Relaxed crystal structures

Hg4TeSe3 (R3m), relaxed in r2SCAN+rVV10:
{"group": "R3m", "cell": {"a": 4.413, "c": 43.247}, "sites": [["Hg", "3a", 0, 0, 0], ["Hg", "3a", 0, 0, 0.2426], ["Hg", "3a", 0, 0, 0.4945], ["Hg", "3a", 0, 0, 0.747], ["Te", "3a", 0, 0, 0.3077], ["Se", "3a", 0, 0, 0.0611], ["Se", "3a", 0, 0, 0.5562], ["Se", "3a", 0, 0, 0.8087]]}
